Relaxed structures: TiGaF6

One point defect at a time was put into TiGaF6: Ti vacancy; Ga vacancy; Cu interstitial. The perfect cell has 32 atoms. Its lattice was held, and the atoms relaxed.

A neutral Ti vacancy in TiGaF6 (R-3), 32-atom cell, spin-polarized, relaxed in r2SCAN:
{"group": "R-3", "cell": {"a": 10.13, "c": 13.453}, "sites": [["F", "18f", 0.0007, 0.6895, 0.2359], ["F", "18f", 0.0151, 0.8225, 0.7511], ["F", "18f", 0.0211, 0.8289, 0.4025], ["F", "18f", 0.0342, 0.1674, 0.9202], ["Ga", "3a", 0, 0, 0], ["Ga", "9e", 0, 0.5, 0], ["Ti", "9d", 0, 0.5, 0.5]]}

A neutral Ti vacancy in TiGaF6 (R-3), 32-atom cell, spin-polarized, relaxed in PBEsol:
{"group": "R-3", "cell": {"a": 10.23, "c": 13.446}, "sites": [["F", "18f", 0.0004, 0.6918, 0.2349], ["F", "18f", 0.0171, 0.8204, 0.7502], ["F", "18f", 0.0245, 0.8326, 0.403], ["F", "18f", 0.0373, 0.1675, 0.9199], ["Ga", "3a", 0, 0, 0], ["Ga", "9e", 0, 0.5, 0], ["Ti", "9d", 0, 0.5, 0.5]]}

A neutral Ga vacancy in TiGaF6 (R-3), 32-atom cell, spin-polarized, relaxed in r2SCAN:
{"group": "R-3", "cell": {"a": 10.13, "c": 13.453}, "sites": [["F", "18f", 0.0025, 0.3064, 0.744], ["F", "18f", 0.0051, 0.1968, 0.2494], ["F", "18f", 0.0278, 0.1807, 0.906], ["F", "18f", 0.0332, 0.8631, 0.4153], ["Ga", "9e", 0, 0.5, 0], ["Ti", "3b", 0, 0, 0.5], ["Ti", "9d", 0, 0.5, 0.5]]}

A neutral Ga vacancy in TiGaF6 (R-3), 32-atom cell, spin-polarized, relaxed in PBEsol:
{"group": "R-3", "cell": {"a": 10.23, "c": 13.446}, "sites": [["F", "18f", 0.0032, 0.3033, 0.7433], ["F", "18f", 0.0059, 0.2006, 0.2488], ["F", "18f", 0.0317, 0.181, 0.906], ["F", "18f", 0.0362, 0.8679, 0.4161], ["Ga", "9e", 0, 0.5, 0], ["Ti", "3b", 0, 0, 0.5], ["Ti", "9d", 0, 0.5, 0.5]]}

A neutral Cu interstitial in TiGaF6 (R-3), 32-atom cell, spin-polarized, relaxed in r2SCAN:
33
Lattice="-5.0649 -2.9242 4.4842 0 -5.8484 -4.4842 5.0649 -2.9242 4.4842" pbc="T T T"
Ga 0.047 -5.824 -4.353
Cu -0.188 -6.239 -2.143
F 1.917 -5.91 -1.237
F -0.949 -4.089 -1.166
F -1.102 -7.598 -1.003
F 2.527 -8.804 0.853
F -4.2 -6.84 0.932
F 0.481 -7.298 0.961
F 3.543 -5.684 0.992
F -1.542 -5.488 1.018
F 1.06 -4.641 0.963
F -1.921 -2.808 1.02
F -1.474 -9.002 1.127
Ti 2.457 -10.106 2.129
Ti 0.022 -5.844 2.165
F 1.328 -2.741 3.167
F -0.958 -7.171 3.28
F -3.38 -6.164 3.284
F 1.614 -5.999 3.3
F -0.602 -4.413 3.345
F 4.582 -4.345 3.326
F -3.572 -2.527 3.35
F -1.018 -10.537 3.422
F 1.979 -8.615 3.357
Ga -2.458 -7.37 4.394
Ga 2.552 -7.189 4.442
Ga 0.032 -3.037 4.497
F -3.57 -4.546 5.218
F 1.062 -7.266 5.583
F -1.717 -6.097 5.603
F 0.701 -4.383 5.616
Ti 0.095 -8.649 6.645
Ti -2.416 -4.546 6.629

A neutral Cu interstitial in TiGaF6 (R-3), 32-atom cell, spin-polarized, relaxed in PBEsol:
33
Lattice="-5.1152 -2.9532 4.482 0 -5.9065 -4.482 5.1152 -2.9532 4.482" pbc="T T T"
Ga 0.039 -5.867 -4.369
Cu -0.193 -6.392 -2.194
F 1.978 -5.957 -1.234
F -0.978 -4.115 -1.186
F -1.102 -7.664 -1.008
F 2.59 -8.904 0.88
F 0.504 -7.378 0.988
F -4.287 -6.932 0.956
F 3.604 -5.707 0.992
F -1.527 -5.527 1.026
F 1.071 -4.722 0.993
F -1.971 -2.841 1.008
F -1.471 -9.099 1.137
Ti 2.469 -10.221 2.13
Ti 0.01 -5.894 2.164
F 1.366 -2.726 3.172
F -0.986 -7.17 3.272
F -3.458 -6.236 3.305
F 1.589 -6.108 3.283
F -0.58 -4.425 3.316
F 4.641 -4.395 3.298
F -3.612 -2.541 3.335
F -1.04 -10.648 3.396
F 2.008 -8.734 3.383
Ga -2.492 -7.433 4.405
Ga 2.571 -7.274 4.433
Ga 0.05 -3.053 4.498
F -3.58 -4.556 5.204
F 1.082 -7.386 5.597
F -1.776 -6.142 5.621
F 0.727 -4.416 5.597
Ti -2.447 -4.561 6.621
Ti 0.085 -8.746 6.653
